Relaxed point defects in K2NbTaO6 (R3)

Each is one defect in a periodic cell, named by the atoms that it adds and removes. Nearby atoms may have rearranged, and its site needn't be the most stable one. Unless it was free, the lattice is the bulk crystal's, which may come from another functional.

O in place of one Nb atom (K12Nb5O37Ta6, charge -3), loosely relaxed in r2SCAN:
60
Lattice="-2.7238 -7.863 5.9153 -8.1714 1.5726 5.9153 -8.1714 -1.5726 -5.9153" pbc="T T T"
O -8.332 -3.145 -4.147
O -9.932 -1.329 -4.044
O -8.543 -1.777 -3.671
Ta -8.344 -4.689 -2.691
O -9.353 -6.152 -1.907
O -12.121 -0.997 -1.753
O -6.243 -1.158 -1.571
O -8.815 -3.458 -1.486
K -11.105 -3.011 -0.476
K -5.505 -3.272 -0.411
K -8.18 -1.524 0.228
K -10.877 -6.313 0.442
K -2.739 -1.616 0.37
K -14.019 -1.491 0.662
O -15.239 -4.091 1.673
O -12.455 -3.471 1.748
O -6.968 0.44 1.745
O -9.429 -7.843 1.803
O -13.158 -6.307 1.767
O -7.34 -6.129 1.84
O -9.783 -4.4 1.85
O -4.482 -4.355 1.85
O -10.364 -1.733 1.808
O -12.508 0.285 1.791
O -4.896 -1.628 1.873
O -7.047 -3.289 1.957
Nb -2.804 -4.807 2.748
Nb -13.699 -4.652 2.69
Nb -8.107 -4.733 2.792
Nb -10.882 -0.041 2.751
Nb -5.359 0.037 2.776
Ta -8.188 -7.919 3.139
Ta -10.889 -3.181 3.104
Ta -13.543 -7.794 3.175
Ta -5.448 -3.095 3.201
O -6.268 -8.19 3.97
O -14.257 -6.139 3.97
O -14.796 -3.508 4.042
O -9.203 0.238 4.045
O -3.232 -6.382 4.056
O -8.414 -6.225 4.149
O -12.143 -4.321 4.06
O -3.83 -3.62 4.143
O -11.363 -1.575 4.096
O -6.635 -4.174 4.249
O -9.397 -3.644 4.204
O -5.76 -1.481 4.21
O -12.162 -8.006 4.289
K -10.7 -6.235 5.3
K -8.18 -1.699 5.346
K -5.47 -6.228 5.404
K -16.295 -6.344 5.486
K -13.462 -4.877 6.284
K -8.169 -4.713 6.479
O -12.358 -6.83 7.614
O -6.919 -6.737 7.634
O -10.569 -4.822 7.612
O -9.828 -2.06 7.683
Ta -10.885 -6.378 8.973
O -9.281 -6.693 9.994

O in place of one Nb atom (K12Nb5O37Ta6, charge -5), loosely relaxed in r2SCAN:
60
Lattice="-2.7238 -7.863 5.9153 -8.1714 1.5726 5.9153 -8.1714 -1.5726 -5.9153" pbc="T T T"
O -10.119 -1.253 -4.145
O -10.945 -2.066 -3.22
O -12.39 -0.761 -1.575
O -8.612 -3.609 -1.452
O -6.493 -0.893 -1.472
O -9.575 -0.387 -1.403
K -10.929 -2.902 -0.664
K -5.56 -3.065 -0.587
K -10.833 -6.11 0.357
K -2.728 -1.775 0.434
K -8.201 -1.655 0.398
K -13.603 -1.704 0.609
O -15.043 -4.495 1.638
O -4.216 -4.117 1.668
O -12.239 -3.708 1.673
O -5.12 -1.492 1.716
O -9.581 -7.694 1.847
O -9.592 -4.296 1.76
O -6.863 -3.428 1.765
O -15.819 -1.804 1.805
O -10.506 -1.645 1.754
O -7.131 0.423 1.836
O -12.898 -6.508 1.916
O -7.277 -6.232 1.88
O -12.703 0.276 1.928
Nb -13.529 -4.83 2.701
Nb -7.967 -4.717 2.748
Nb -2.604 -4.756 2.767
Nb -11.015 -0.018 2.83
Nb -5.407 0.144 2.822
Ta -10.785 -3.19 3.045
Ta -5.298 -3.036 2.999
Ta -16.224 -3.052 3.067
Ta -8.322 -7.849 3.154
Ta -13.555 -7.94 3.27
O -17.378 -4.693 3.909
O -14.503 -3.496 3.925
O -11.85 -4.423 4.049
O -3.68 -3.532 4.017
O -9.164 -3.415 4.047
O -6.441 -8.256 4.112
O -3.315 -6.317 4.057
O -14.098 -6.16 4.079
O -8.429 -6.109 4.148
O -6.455 -4.164 4.09
O -11.407 -1.638 4.073
O -9.351 0.246 4.084
O -5.589 -1.509 4.157
O -6.751 1.093 4.167
K -10.729 -6.484 5.34
K -7.951 -1.514 5.397
K -16.287 -6.436 5.507
K -5.587 -6.225 5.501
K -13.353 -4.66 6.259
K -8.361 -4.58 6.345
O -10.619 -4.833 7.623
O -9.6 -2.081 7.612
O -12.554 -6.734 7.696
O -7.19 -6.421 7.759
Ta -11.012 -6.351 9.01

O in place of one Nb atom (K12Nb5O37Ta6, charge +2, atomic moments summing to 0.9 μB), loosely relaxed in r2SCAN:
60
Lattice="-2.7238 -7.863 5.9153 -8.1714 1.5726 5.9153 -8.1714 -1.5726 -5.9153" pbc="T T T"
O -8.261 -2.986 -4.38
O -9.746 -1.257 -4.36
O -8.738 -1.945 -3.696
O -6.881 -0.83 -2.287
O -11.901 -1.179 -1.827
O -9.363 -6.024 -1.718
O -8.43 -3.328 -1.618
K -5.639 -3.147 -0.62
K -10.868 -3.257 -0.548
K -2.742 -1.805 0.402
K -8.181 -1.539 0.361
K -13.679 -1.63 0.525
K -10.83 -6.407 0.554
O -13.213 -6.325 1.729
O -15.123 -3.942 1.748
O -12.39 -3.557 1.748
O -10.459 -1.644 1.716
O -5.032 -1.636 1.73
O -7.866 -6.396 1.812
O -9.78 -4.302 1.812
O -4.313 -4.289 1.775
O -6.98 -3.574 1.78
O -12.592 0.45 1.849
O -6.998 0.404 1.764
Nb -13.628 -4.684 2.738
Nb -10.854 -0.058 2.689
Nb -5.399 -0.033 2.748
Nb -2.725 -4.794 2.802
Nb -8.181 -4.64 2.833
Ta -13.628 -7.827 3.042
Ta -10.936 -3.167 3.092
Ta -5.396 -3.151 3.098
O -10.646 -7.729 3.198
Ta -7.931 -7.721 3.215
Ta -16.389 -3.226 3.292
O -11.784 -8 3.994
O -11.421 -1.561 4.02
O -9.318 0.255 4.018
O -3.135 -6.385 4.146
O -14.067 -6.331 4.063
O -12.103 -4.325 4.084
O -9.351 -3.6 4.141
O -5.692 -1.521 4.109
O -6.538 1.061 4.113
O -6.46 -8.273 4.184
O -6.665 -4.123 4.161
O -14.765 -3.803 4.188
O -3.883 -3.711 4.15
O -8.316 -6.181 4.266
K -5.453 -6.152 5.338
K -8.079 -1.627 5.312
K -16.266 -6.378 5.383
K -10.715 -6.094 5.434
K -13.608 -4.738 6.399
K -8.09 -4.563 6.514
O -12.411 -6.724 7.651
O -6.894 -6.683 7.676
O -10.44 -4.825 7.737
O -9.683 -2.029 7.796
Ta -10.864 -6.362 9.035

O in place of one Nb atom (K12Nb5O37Ta6, charge +4, atomic moments summing to 0.9 μB), loosely relaxed in r2SCAN:
60
Lattice="-2.7238 -7.863 5.9153 -8.1714 1.5726 5.9153 -8.1714 -1.5726 -5.9153" pbc="T T T"
O -9.852 -1.658 -3.807
O -8.64 -2.165 -3.278
O -8.917 -3.068 -2.096
O -6.851 -0.812 -2.117
O -9.346 -5.833 -1.78
O -12.002 -1.064 -1.719
K -5.47 -3.18 -0.551
K -11.069 -3.237 -0.548
K -2.701 -1.753 0.349
K -8.181 -1.587 0.441
K -10.768 -6.321 0.52
K -13.678 -1.599 0.533
O -15.188 -4.173 1.7
O -12.427 -3.589 1.724
O -10.527 -1.624 1.654
O -5.007 -1.647 1.748
O -16.217 -1.527 1.714
O -13.094 -6.378 1.816
O -7.884 -6.366 1.787
O -4.303 -4.321 1.761
O -9.772 -4.217 1.756
O -6.955 -3.585 1.755
O -6.951 0.401 1.755
O -12.627 0.478 1.841
Nb -10.863 -0.026 2.632
Nb -2.744 -4.79 2.785
Nb -13.587 -4.707 2.752
Nb -8.2 -4.613 2.807
Nb -5.371 -0.058 2.783
Ta -16.379 -3.28 3.006
Ta -13.647 -7.833 3.114
Ta -5.406 -3.169 3.087
Ta -10.94 -3.115 3.054
Ta -7.899 -7.672 3.201
O -10.619 -7.833 3.273
O -11.404 -1.5 3.977
O -9.322 0.249 3.987
O -6.379 -8.135 4.113
O -11.715 -7.941 4.096
O -3.065 -6.382 4.106
O -14.056 -6.277 4.102
O -12.147 -4.235 4.088
O -6.691 -4.115 4.146
O -3.889 -3.761 4.138
O -14.815 -3.583 4.059
O -9.384 -3.573 4.105
O -5.633 -1.548 4.128
O -6.561 0.995 4.127
O -8.391 -6.15 4.223
K -16.342 -6.365 5.329
K -8.052 -1.653 5.267
K -5.366 -6.09 5.374
K -10.749 -5.947 5.475
K -13.692 -4.719 6.368
K -8.094 -4.694 6.461
O -12.379 -6.732 7.605
O -9.659 -2.18 7.617
O -6.795 -6.737 7.701
O -10.392 -4.849 7.784
Ta -10.837 -6.425 9.003

O in place of one Nb atom (K12Nb5O37Ta6, charge -2, atomic moments summing to 0.9 μB), loosely relaxed in r2SCAN:
60
Lattice="-2.7238 -7.863 5.9153 -8.1714 1.5726 5.9153 -8.1714 -1.5726 -5.9153" pbc="T T T"
O -8.208 -2.994 -4.133
O -9.759 -1.244 -4.067
O -8.492 -1.712 -3.566
Ta -8.326 -4.663 -2.668
O -9.332 -6.102 -1.876
O -12.119 -1.041 -1.76
O -6.306 -1.187 -1.603
O -8.803 -3.388 -1.514
K -11.087 -3.051 -0.461
K -5.455 -3.267 -0.431
K -8.182 -1.522 0.256
K -2.737 -1.554 0.396
K -10.887 -6.327 0.469
K -13.921 -1.524 0.589
O -15.236 -4.022 1.676
O -6.955 0.455 1.733
O -9.527 -8.065 1.792
O -13.198 -6.289 1.777
O -7.577 -6.242 1.759
O -9.82 -4.375 1.837
O -4.443 -4.374 1.832
O -12.455 -3.455 1.768
O -10.376 -1.711 1.821
O -4.934 -1.666 1.835
O -12.488 0.309 1.786
O -7.032 -3.409 1.886
Nb -13.708 -4.624 2.692
Nb -10.856 -0.029 2.747
Nb -8.153 -4.76 2.766
Nb -2.769 -4.776 2.751
Nb -5.359 -0.001 2.753
Ta -10.901 -3.174 3.129
Ta -8.188 -7.963 3.154
Ta -13.583 -7.759 3.217
Ta -5.459 -3.141 3.167
O -6.337 -8.225 3.996
O -14.3 -6.138 3.98
O -3.178 -6.351 4.068
O -8.451 -6.274 4.123
O -12.162 -4.306 4.077
O -3.853 -3.64 4.14
O -14.799 -3.52 4.073
O -11.304 -1.565 4.126
O -9.219 0.301 4.063
O -6.653 -4.236 4.195
O -9.389 -3.687 4.191
O -5.794 -1.522 4.162
O -12.192 -7.982 4.317
K -10.724 -6.2 5.34
K -8.212 -1.689 5.33
K -5.444 -6.243 5.372
K -16.348 -6.356 5.473
K -13.559 -4.859 6.304
K -8.096 -4.742 6.469
O -12.353 -6.776 7.635
O -6.849 -6.815 7.627
O -10.486 -4.784 7.641
O -9.815 -1.945 7.735
Ta -10.858 -6.351 8.982
O -9.267 -6.728 9.989

O in place of one Nb atom (K12Nb5O37Ta6, charge -4, atomic moments summing to 0.9 μB), loosely relaxed in r2SCAN:
60
Lattice="-2.7238 -7.863 5.9153 -8.1714 1.5726 5.9153 -8.1714 -1.5726 -5.9153" pbc="T T T"
O -9.858 -1.243 -4.096
O -10.478 -2.13 -3.274
O -12.333 -0.859 -1.633
O -8.671 -3.544 -1.497
O -6.475 -0.911 -1.443
K -5.548 -3.088 -0.553
K -10.969 -2.924 -0.612
K -10.837 -6.135 0.385
K -2.705 -1.761 0.369
K -8.233 -1.649 0.387
K -13.668 -1.649 0.582
O -15.094 -4.487 1.642
O -4.262 -4.159 1.715
O -12.297 -3.666 1.674
O -7.355 -6.201 1.817
O -9.625 -4.27 1.75
O -6.879 -3.369 1.808
O -15.868 -1.793 1.784
O -10.518 -1.641 1.755
O -4.942 -1.501 1.796
O -7.107 0.427 1.81
O -9.631 -7.767 1.882
O -12.972 -6.482 1.9
O -12.696 0.3 1.9
Nb -13.566 -4.769 2.685
Nb -7.999 -4.706 2.734
Nb -2.611 -4.753 2.769
Nb -11.017 -0.004 2.806
Nb -5.456 0.103 2.821
Ta -10.804 -3.175 3.06
Ta -5.308 -3.07 3.052
Ta -16.268 -3.025 3.058
Ta -8.342 -7.865 3.161
Ta -13.583 -7.847 3.302
O -17.399 -4.668 3.921
O -14.549 -3.489 3.93
O -11.897 -4.407 4.039
O -6.435 -8.25 4.093
O -3.315 -6.321 4.065
O -14.118 -6.159 4.097
O -8.451 -6.116 4.117
O -6.476 -4.196 4.112
O -9.207 -3.455 4.071
O -3.694 -3.53 4.056
O -11.409 -1.618 4.074
O -5.686 -1.499 4.15
O -9.337 0.256 4.072
O -12.293 -8.226 4.481
K -10.741 -6.439 5.335
K -8.005 -1.569 5.398
K -16.313 -6.396 5.52
K -5.551 -6.236 5.454
K -13.377 -4.66 6.274
K -8.298 -4.687 6.369
O -10.593 -4.826 7.632
O -9.647 -2.052 7.616
O -12.533 -6.728 7.682
O -7.027 -6.617 7.732
Ta -11.012 -6.335 9.011
O -9.448 -6.729 10.063

K in place of one O atom (K13Nb6O35Ta6, charge +1), loosely relaxed in r2SCAN:
60
Lattice="-2.7238 -7.863 5.9153 -8.1714 1.5726 5.9153 -8.1714 -1.5726 -5.9153" pbc="T T T"
O -9.635 -1.121 -3.996
Nb -8.136 -1.611 -2.718
O -9.323 -5.892 -1.792
O -12.126 -1.132 -1.819
O -3.907 -0.503 -1.73
O -9.406 -0.579 -1.586
O -8.308 -3.251 -1.521
O -6.652 -1.027 -1.492
K -10.792 -3.045 -0.562
K -5.461 -3.178 -0.543
K -10.651 -9.256 0.111
K -10.878 -6.058 0.48
K -13.482 -1.701 0.513
K -2.828 -1.574 0.543
K -8.165 -1.626 0.728
O -9.704 -4.13 1.74
O -12.333 -3.663 1.736
O -6.899 -3.699 1.75
O -5.161 -1.595 1.747
O -13.194 -6.399 1.751
O -8.012 -6.429 1.769
O -15.173 -4.258 1.787
O -4.276 -4.131 1.759
O -10.616 -1.568 1.765
O -12.634 0.451 1.846
O -15.835 -1.565 1.976
Nb -5.472 0.041 2.743
Nb -13.557 -4.77 2.762
Nb -8.179 -4.735 2.768
Nb -2.704 -4.64 2.76
Nb -10.964 0.033 2.809
Ta -13.587 -7.916 3.094
Ta -10.875 -3.117 3.107
Ta -5.457 -3.11 3.117
Ta -8.246 -7.865 3.212
Ta -16.253 -3.177 3.164
O -3.165 -6.226 4.018
O -13.845 -6.31 4.124
O -6.633 -4.257 4.123
O -12.057 -4.245 4.113
O -9.289 -3.591 4.095
O -3.847 -3.514 4.108
O -5.916 -1.493 4.086
O -9.323 0.499 4.059
O -8.57 -6.227 4.164
O -14.706 -3.754 4.155
O -11.235 -1.527 4.151
K -10.96 -6.305 5.332
K -16.088 -6.229 5.323
K -5.519 -6.251 5.356
K -8.219 -1.627 5.406
K -8.18 -4.729 6.404
K -13.607 -4.602 6.453
O -9.78 -7.319 7.586
O -12.516 -6.666 7.642
O -10.556 -4.669 7.579
O -6.915 -6.74 7.66
O -9.637 -1.896 7.738
Ta -10.937 -6.226 8.811
O -9.321 -6.616 9.896

K in place of one O atom (K13Nb6O35Ta6, charge +3), relaxed in r2SCAN:
60
Lattice="-2.7238 -7.863 5.9153 -8.1714 1.5726 5.9153 -8.1714 -1.5726 -5.9153" pbc="T T T"
O -9.934 -1.262 -4.206
Nb -8.406 -1.739 -3.243
O -9.417 -5.815 -1.764
O -8.479 -3.098 -1.819
O -12.029 -1.082 -1.643
K -10.975 -3.256 -0.564
K -5.524 -3.462 -0.408
K -5.516 -0.138 -0.079
K -2.653 -1.835 0.419
K -10.802 -6.284 0.537
K -8.455 -1.557 0.543
K -13.575 -1.509 0.64
O -7.75 -6.044 1.508
O -12.462 -3.598 1.744
O -16.09 -1.728 1.679
O -10.705 -1.579 1.69
O -13.171 -6.393 1.783
O -4.388 -4.355 1.849
O -15.254 -4.33 1.777
O -9.828 -4.11 1.76
O -7.025 -3.332 1.868
O -6.983 0.314 1.922
O -4.912 -1.63 1.954
O -9.57 -8.5 2.326
Ta -7.953 -7.536 2.63
Nb -13.631 -4.752 2.742
Nb -10.903 0.046 2.681
Nb -2.754 -4.832 2.807
Nb -8.245 -4.482 2.797
Ta -13.637 -7.851 3.124
Ta -16.374 -3.243 3.079
Ta -11.022 -3.06 3.089
Nb -5.397 -0.06 3.075
Ta -5.41 -3.183 3.198
O -6.64 -8.128 3.888
O -8.638 -6.227 3.903
O -11.959 -8.354 4.031
O -11.523 -1.435 4.013
O -13.927 -6.276 4.138
O -12.161 -4.192 4.127
O -14.828 -3.703 4.105
O -9.399 -3.453 4.105
O -9.448 0.378 4.073
O -2.994 -6.371 4.176
O -6.712 -4.256 4.155
O -3.899 -3.793 4.206
O -5.658 -1.623 4.329
O -6.651 0.96 4.286
K -16.327 -6.297 5.105
K -10.989 -6.179 5.294
K -5.325 -6.194 5.366
K -8.058 -1.569 5.355
K -13.538 -4.855 6.371
K -8.247 -4.639 6.396
O -15.062 -7.118 7.37
O -12.297 -6.831 7.615
O -10.516 -4.886 7.717
O -9.7 -2.173 7.677
O -7.046 -6.674 7.838
Ta -10.872 -6.399 9.038

K in place of one O atom (K13Nb6O35Ta6, charge -1, atomic moments summing to 1.7 μB), loosely relaxed in r2SCAN:
60
Lattice="-2.7238 -7.863 5.9153 -8.1714 1.5726 5.9153 -8.1714 -1.5726 -5.9153" pbc="T T T"
Nb -8.043 -1.562 -3.074
O -4.123 -0.53 -1.864
O -9.41 -5.705 -1.783
O -9.211 -0.495 -1.797
O -8.239 -3.088 -1.697
O -11.935 -1.176 -1.724
K -10.875 -3.249 -0.607
K -5.469 -3.324 -0.535
K -5.665 -0.076 0.026
K -10.875 -6.213 0.488
K -8.466 -1.631 0.618
K -2.635 -1.615 0.573
K -13.533 -1.512 0.565
O -9.77 -8.285 1.533
O -8.022 -6.218 1.522
O -12.465 -8.934 1.746
O -13.232 -6.344 1.72
O -9.796 -4.064 1.716
O -4.329 -4.396 1.779
O -15.224 -4.287 1.795
O -12.423 -3.604 1.778
O -6.987 -3.519 1.764
O -15.973 -1.672 1.761
O -10.754 -1.555 1.774
O -4.958 -1.717 1.892
O -7.152 0.281 1.967
Nb -8.233 -4.706 2.708
Ta -8.291 -7.878 2.755
Nb -13.609 -4.762 2.785
Nb -2.696 -4.768 2.766
Nb -11.003 0.079 2.828
Ta -13.565 -7.923 3.028
Ta -5.447 -3.225 3.11
Ta -16.297 -3.126 3.089
Ta -10.934 -3.083 3.115
Nb -5.43 -0.082 3.07
O -8.716 -6.329 3.92
O -6.648 -4.473 4.029
O -13.851 -6.306 4.116
O -2.991 -6.26 4.143
O -14.786 -3.726 4.141
O -3.877 -3.715 4.117
O -9.328 -3.582 4.091
O -12.118 -4.2 4.151
O -11.266 -1.513 4.185
O -9.506 0.558 4.186
O -5.819 -1.742 4.279
O -6.691 1.019 4.288
K -16.366 -6.256 5.16
K -5.3 -6.341 5.346
K -11.077 -6.214 5.374
K -8.183 -1.477 5.37
K -8.114 -4.625 6.346
K -13.744 -4.829 6.43
O -15.097 -7.094 7.453
O -12.408 -6.707 7.72
O -10.393 -4.843 7.72
O -9.66 -2.056 7.665
O -7.015 -6.677 7.793
Ta -10.903 -6.345 9.046

K in place of one O atom (K13Nb6O35Ta6, charge -3), loosely relaxed in r2SCAN:
60
Lattice="-2.7238 -7.863 5.9153 -8.1714 1.5726 5.9153 -8.1714 -1.5726 -5.9153" pbc="T T T"
O -9.717 -1.263 -4.128
Nb -8.159 -1.486 -2.745
O -9.313 -5.941 -1.807
O -12.161 -1.037 -1.798
O -6.671 -1.004 -1.558
O -4.104 -0.735 -1.624
O -8.348 -3.279 -1.531
O -9.64 -0.936 -1.445
K -5.474 -3.128 -0.581
K -10.833 -3.045 -0.548
K -10.621 -9.22 0.104
K -10.87 -6.023 0.55
K -13.404 -1.613 0.587
K -2.866 -1.641 0.568
K -8.223 -1.658 0.734
O -8.484 -6.399 1.625
O -13.265 -6.375 1.668
O -9.661 -4.026 1.728
O -12.331 -3.663 1.729
O -15.162 -4.271 1.801
O -4.251 -4.111 1.764
O -6.839 -3.711 1.783
O -5.154 -1.572 1.783
O -10.711 -1.519 1.803
O -15.775 -1.583 1.982
Nb -13.522 -4.801 2.777
Nb -8.124 -4.82 2.826
Nb -2.693 -4.635 2.807
Nb -5.426 0.091 2.798
Nb -11.014 0.124 2.954
Ta -13.42 -7.942 3.053
Ta -8.278 -7.805 3.062
Ta -10.819 -3.091 3.065
Ta -5.464 -3.094 3.128
Ta -16.232 -3.133 3.154
O -3.235 -6.221 3.977
O -13.619 -6.304 4.14
O -12.023 -4.203 4.11
O -9.258 -3.608 4.104
O -3.81 -3.482 4.104
O -5.886 -1.464 4.135
O -9.307 0.556 4.096
O -8.47 -6.237 4.235
O -6.592 -4.149 4.235
O -14.71 -3.787 4.179
O -11.142 -1.54 4.216
K -10.978 -6.424 5.218
K -15.98 -6.23 5.241
K -5.63 -6.356 5.291
K -8.2 -1.638 5.414
K -8.157 -4.742 6.43
K -13.587 -4.625 6.515
O -9.755 -7.311 7.567
O -12.415 -6.766 7.551
O -10.54 -4.649 7.561
O -15.288 -7.241 7.678
O -6.889 -6.744 7.671
O -9.627 -1.881 7.749
Ta -10.966 -6.234 8.723
O -9.328 -6.551 9.865

K in place of one O atom (K13Nb6O35Ta6, charge +2, atomic moments summing to 0.6 μB), loosely relaxed in r2SCAN:
60
Lattice="-2.7238 -7.863 5.9153 -8.1714 1.5726 5.9153 -8.1714 -1.5726 -5.9153" pbc="T T T"
O -9.676 -1.205 -3.927
Nb -8.242 -1.725 -2.659
O -9.33 -5.973 -1.85
O -12.154 -1.077 -1.769
O -6.645 -1.019 -1.723
O -8.48 -3.316 -1.562
O -9.42 -0.597 -1.53
K -5.477 -3.196 -0.552
K -10.892 -3.036 -0.524
K -10.763 -9.315 0.096
K -10.841 -6.04 0.429
K -13.521 -1.696 0.533
K -2.833 -1.595 0.529
K -8.146 -1.598 0.734
O -4.297 -4.104 1.732
O -5.175 -1.559 1.727
O -13.091 -6.407 1.825
O -7.968 -6.426 1.814
O -15.165 -4.324 1.78
O -9.719 -4.16 1.782
O -6.917 -3.674 1.752
O -12.346 -3.642 1.766
O -10.57 -1.595 1.755
O -12.632 0.431 1.898
O -15.85 -1.614 1.979
Nb -2.739 -4.663 2.728
Nb -5.461 0.075 2.748
Nb -13.54 -4.773 2.791
Nb -8.168 -4.694 2.803
Nb -10.899 0.002 2.76
Ta -16.275 -3.263 3.093
Ta -10.889 -3.119 3.134
Ta -5.446 -3.071 3.1
Ta -13.596 -7.902 3.155
Ta -8.064 -7.802 3.27
O -3.214 -6.251 3.983
O -9.283 0.421 3.992
O -12.07 -4.228 4.149
O -6.656 -4.149 4.142
O -14.732 -3.737 4.142
O -9.313 -3.598 4.127
O -3.85 -3.522 4.088
O -11.27 -1.501 4.128
O -5.863 -1.452 4.086
O -6.473 -8.205 4.175
O -13.848 -6.292 4.168
O -8.446 -6.197 4.23
K -16.099 -6.251 5.345
K -10.931 -6.288 5.297
K -5.506 -6.089 5.415
K -8.165 -1.664 5.387
K -8.229 -4.726 6.444
K -13.599 -4.609 6.454
O -10.618 -4.681 7.535
O -9.742 -7.284 7.554
O -12.49 -6.716 7.579
O -6.885 -6.703 7.693
O -9.643 -1.961 7.678
Ta -10.931 -6.231 8.78
O -9.338 -6.593 9.886

K in place of one O atom (K13Nb6O35Ta6, charge -2, atomic moments summing to 0.9 μB), loosely relaxed in r2SCAN:
60
Lattice="-2.7238 -7.863 5.9153 -8.1714 1.5726 5.9153 -8.1714 -1.5726 -5.9153" pbc="T T T"
Nb -8.001 -1.571 -3.04
O -9.418 -5.701 -1.795
O -9.216 -0.515 -1.778
O -8.227 -3.112 -1.694
O -11.926 -1.19 -1.718
K -10.878 -3.261 -0.6
K -5.484 -3.302 -0.565
K -5.677 -0.047 0.03
K -10.859 -6.222 0.5
K -8.499 -1.636 0.635
K -2.623 -1.61 0.569
K -13.528 -1.466 0.603
O -9.76 -8.306 1.527
O -8.047 -6.209 1.519
O -13.218 -6.355 1.725
O -9.799 -4.053 1.716
O -16.003 -1.695 1.74
O -12.45 -8.941 1.763
O -4.323 -4.393 1.772
O -15.226 -4.316 1.79
O -12.432 -3.617 1.778
O -6.981 -3.506 1.768
O -10.804 -1.563 1.777
O -4.943 -1.71 1.894
O -7.171 0.232 1.985
Nb -8.242 -4.721 2.714
Ta -8.285 -7.918 2.76
Nb -13.603 -4.772 2.793
Nb -2.7 -4.781 2.768
Nb -11.073 0.089 2.834
Ta -13.549 -7.937 3.033
Ta -5.452 -3.225 3.099
Ta -16.297 -3.134 3.056
Ta -10.936 -3.065 3.122
Nb -5.429 -0.08 3.083
O -8.724 -6.313 3.914
O -6.637 -4.484 4.025
O -6.82 -8.315 4.095
O -13.835 -6.315 4.125
O -3.004 -6.264 4.13
O -14.789 -3.736 4.129
O -3.876 -3.716 4.113
O -9.325 -3.562 4.093
O -12.116 -4.208 4.15
O -11.267 -1.526 4.216
O -9.515 0.562 4.181
O -5.814 -1.751 4.286
O -6.683 1.035 4.272
K -16.355 -6.24 5.164
K -5.29 -6.343 5.356
K -11.086 -6.235 5.357
K -8.185 -1.464 5.351
K -8.121 -4.625 6.328
K -13.735 -4.802 6.434
O -15.018 -6.953 7.413
O -9.657 -2.086 7.644
O -12.402 -6.717 7.703
O -10.387 -4.855 7.711
O -7.016 -6.673 7.803
Ta -10.931 -6.363 9.02

Ta in place of one O atom (K12Nb6O35Ta7, charge +1), loosely relaxed in r2SCAN:
60
Lattice="-2.7238 -7.863 5.9153 -8.1714 1.5726 5.9153 -8.1714 -1.5726 -5.9153" pbc="T T T"
Nb -8.176 -1.594 -2.924
O -9.306 -5.907 -1.886
O -12.249 -0.959 -1.92
O -9.56 -0.711 -1.704
O -8.348 -3.199 -1.647
O -4.271 -0.802 -1.277
K -5.413 -3.345 -0.67
K -10.926 -3.004 -0.633
Ta -5.456 0.013 0.097
K -10.88 -6.14 0.422
K -13.664 -1.691 0.531
K -8.305 -1.784 0.616
K -2.515 -1.647 0.624
O -5.261 -1.58 1.423
O -4.252 -4.173 1.625
O -12.457 -8.884 1.736
O -13.288 -6.308 1.666
O -15.042 -4.032 1.697
O -12.265 -3.611 1.743
O -9.659 -4.271 1.839
O -6.959 -3.715 1.767
O -16.055 -1.543 1.806
O -10.519 -1.602 1.857
O -7.799 -6.466 1.996
O -12.692 0.322 2.111
O -10.171 -7.641 2.439
Nb -13.539 -4.716 2.738
Nb -2.663 -4.7 2.661
Nb -5.535 0.033 2.729
Nb -8.086 -4.823 2.915
Nb -10.977 -0.079 2.942
Ta -13.611 -7.884 2.957
Ta -5.413 -3.19 2.97
Ta -16.262 -3.15 3.088
Ta -10.79 -3.202 3.12
Ta -8.465 -8.011 3.234
O -5.805 -1.596 3.948
O -3.079 -6.248 3.954
O -3.766 -3.525 3.952
O -6.876 0.912 4.004
O -13.848 -6.282 4.061
O -6.44 -4.353 4.086
O -12.06 -4.223 4.122
O -14.762 -3.771 4.12
O -9.583 0.69 4.145
O -9.22 -3.667 4.183
O -11.102 -1.606 4.237
O -8.352 -6.37 4.555
K -11.164 -6.378 5.21
K -16.287 -6.398 5.259
K -5.232 -6.32 5.327
K -8.163 -1.4 5.26
K -13.673 -4.729 6.436
K -8.114 -4.428 6.456
O -9.765 -7.272 7.342
O -6.997 -6.715 7.417
O -10.587 -4.766 7.514
O -12.535 -6.831 7.645
O -9.534 -2.096 7.595
Ta -11.012 -6.256 8.801

Ta in place of one O atom (K12Nb6O35Ta7, charge +3), loosely relaxed in r2SCAN:
60
Lattice="-2.7238 -7.863 5.9153 -8.1714 1.5726 5.9153 -8.1714 -1.5726 -5.9153" pbc="T T T"
Ta -8.157 -1.613 -5.829
Nb -8.136 -1.55 -3.219
O -8.55 -3.125 -2.013
O -6.631 -1.063 -2.049
O -9.285 -5.852 -1.813
O -12.074 -0.998 -1.743
K -10.822 -3.088 -0.577
K -5.553 -3.149 -0.532
K -2.907 -1.697 0.523
K -8.171 -1.503 0.527
K -10.894 -6.074 0.575
K -13.359 -1.596 0.586
O -12.274 -8.753 1.344
O -16.078 -1.591 1.379
O -13.303 -6.292 1.692
O -15.224 -4.214 1.685
O -12.345 -3.613 1.749
O -7.824 -6.317 1.76
O -9.716 -4.123 1.765
O -6.947 -3.52 1.81
O -10.5 -1.584 1.834
O -4.328 -4.266 1.861
O -5.06 -1.61 1.865
O -6.97 0.507 2.01
Nb -13.621 -4.667 2.73
Nb -8.181 -4.66 2.783
Nb -2.722 -4.688 2.892
Nb -5.358 -0.055 2.937
Nb -10.902 -0.021 2.879
Ta -13.647 -7.757 3.007
Ta -16.357 -3.186 2.988
Ta -8.035 -7.771 3.123
Ta -10.912 -3.151 3.145
Ta -5.435 -3.158 3.167
O -12.05 -8.289 3.897
O -14.776 -3.568 4.033
O -14.014 -6.235 4.054
O -8.493 -6.232 4.15
O -12.123 -4.289 4.117
O -6.58 -8.286 4.203
O -6.714 -4.152 4.176
O -9.392 -3.699 4.167
O -3.865 -3.682 4.217
O -11.341 -1.552 4.159
O -5.667 -1.555 4.248
O -9.378 0.482 4.405
O -2.986 -6.383 4.511
O -6.725 0.994 4.532
K -5.624 -6.127 5.348
K -8.084 -1.817 5.301
K -10.898 -6.282 5.362
K -16.175 -6.178 5.381
K -13.56 -4.72 6.429
K -8.249 -4.79 6.495
O -15.131 -7.327 7.722
O -6.898 -6.842 7.674
O -9.781 -2.023 7.689
O -12.343 -6.763 7.85
O -10.537 -4.79 7.92
Ta -10.887 -6.329 9.12
